Relaxed crystal structures

InZrS2 (P63/mmc), relaxed in r2SCAN:
{"group": "P6_3/mmc", "cell": {"a": 3.585, "c": 17.043}, "sites": [["S", "4f", "1/3", "2/3", 0.5898], ["In", "2c", "1/3", "2/3", 0.25], ["Zr", "2a", 0, 0, 0]]}

InZrS2 (P63/mmc), relaxed in r2SCAN:
{"group": "P6_3/mmc", "cell": {"a": 3.588, "c": 17.824}, "sites": [["S", "4f", "1/3", "2/3", 0.085], ["In", "2c", "1/3", "2/3", 0.25], ["Zr", "2a", 0, 0, 0]]}

PbZrS2 (P63/mmc), relaxed in r2SCAN:
{"group": "P6_3/mmc", "cell": {"a": 3.602, "c": 17.844}, "sites": [["S", "4f", "1/3", "2/3", 0.0851], ["Pb", "2c", "1/3", "2/3", 0.25], ["Zr", "2a", 0, 0, 0]]}

TlZrS2 (P63/mmc), relaxed in r2SCAN:
{"group": "P6_3/mmc", "cell": {"a": 3.625, "c": 18.367}, "sites": [["S", "4f", "1/3", "2/3", 0.0815], ["Tl", "2c", "1/3", "2/3", 0.25], ["Zr", "2a", 0, 0, 0]]}

ZrSnS2 (P63/mmc), relaxed in r2SCAN:
{"group": "P6_3/mmc", "cell": {"a": 3.565, "c": 17.466}, "sites": [["S", "4f", "1/3", "2/3", 0.0879], ["Sn", "2c", "1/3", "2/3", 0.25], ["Zr", "2a", 0, 0, 0]]}

ZrSnS2 (P63/mmc), relaxed in PBEsol:
{"group": "P6_3/mmc", "cell": {"a": 3.496, "c": 17.327}, "sites": [["S", "4f", "1/3", "2/3", 0.0897], ["Sn", "2c", "1/3", "2/3", 0.25], ["Zr", "2a", 0, 0, 0]]}

PbZrS2 (P63/mmc), relaxed in PBEsol:
{"group": "P6_3/mmc", "cell": {"a": 3.533, "c": 17.691}, "sites": [["S", "4f", "1/3", "2/3", 0.0869], ["Pb", "2c", "1/3", "2/3", 0.25], ["Zr", "2a", 0, 0, 0]]}

Ni2ZrGe (P63/mmc), relaxed in r2SCAN:
{"group": "P6_3/mmc", "cell": {"a": 4.029, "c": 8.105}, "sites": [["Ni", "4f", "1/3", "2/3", 0.5847], ["Zr", "2c", "1/3", "2/3", 0.25], ["Ge", "2a", 0, 0, 0]]}

Ni2ZrSb (P63/mmc), relaxed in r2SCAN:
{"group": "P6_3/mmc", "cell": {"a": 4.195, "c": 8.294}, "sites": [["Ni", "4f", "1/3", "2/3", 0.5961], ["Zr", "2c", "1/3", "2/3", 0.25], ["Sb", "2a", 0, 0, 0]]}
